Relaxed crystal structures

CoSb2 (P21/c), relaxed in r2SCAN+rVV10:
{"group": "P2_1/c", "cell": {"a": 6.467, "b": 6.356, "c": 6.504, "beta": 117.11}, "sites": [["Co", "4e", 0.2304, 0.0002, 0.219], ["Sb", "4e", 0.1516, 0.6431, 0.334], ["Sb", "4e", 0.3526, 0.1396, 0.6312]]}

NaAgPdSe2 (Cmc21), relaxed in r2SCAN+rVV10:
{"group": "Cmc2_1", "cell": {"a": 3.672, "b": 10.68, "c": 10.4}, "sites": [["Na", "4a", 0, 0.1704, 0], ["Ag", "4a", 0, 0.4407, 0.2312], ["Pd", "4a", 0, 0.1388, 0.3419], ["Se", "4a", 0, 0.2611, 0.7162], ["Se", "4a", 0, 0.4535, 0.9715]]}

NaAgPdSe2 (C2/m), relaxed in r2SCAN+rVV10:
{"group": "C2/m", "cell": {"a": 17.718, "b": 3.638, "c": 7.187, "beta": 100.23}, "sites": [["Ag", "2a", 0, 0, 0], ["Ag", "2c", 0, 0, 0.5], ["Pd", "4i", 0.6335, 0, 0.2039], ["Se", "4i", 0.1388, 0, -0.0266], ["Se", "4i", 0.1334, 0, 0.4368], ["Na", "4i", 0.7165, 0, 0.7323]]}

NaAgPdSe2 (Cmc21), relaxed in r2SCAN:
{"group": "Cmc2_1", "cell": {"a": 3.681, "b": 10.952, "c": 10.369}, "sites": [["Na", "4a", 0, 0.1728, 0], ["Ag", "4a", 0, 0.4399, 0.2277], ["Pd", "4a", 0, 0.1373, 0.3409], ["Se", "4a", 0, 0.261, 0.7181], ["Se", "4a", 0, 0.4565, 0.9677]]}

NaAgPdSe2 (C2/m), relaxed in r2SCAN:
{"group": "C2/m", "cell": {"a": 17.828, "b": 3.66, "c": 7.296, "beta": 96.41}, "sites": [["Ag", "2a", 0, 0, 0], ["Ag", "2c", 0, 0, 0.5], ["Pd", "4i", 0.6355, 0, 0.2224], ["Se", "4i", 0.1394, 0, -0.005], ["Se", "4i", 0.1356, 0, 0.4512], ["Na", "4i", 0.7151, 0, 0.7384]]}

BiCuPtS3 (P212121), relaxed in r2SCAN+rVV10:
{"group": "P2_12_12_1", "cell": {"a": 4.897, "b": 7.708, "c": 12.624}, "sites": [["Bi", "4a", 0.0988, 0.1181, 0.1314], ["Cu", "4a", 0.0248, 0.1166, 0.4403], ["Pt", "4a", 0.0052, 0.6336, 0.7495], ["S", "4a", 0.235, 0.6362, 0.9128], ["S", "4a", 0.2383, 0.1298, 0.9116], ["S", "4a", 0.2418, 0.382, 0.7033]]}
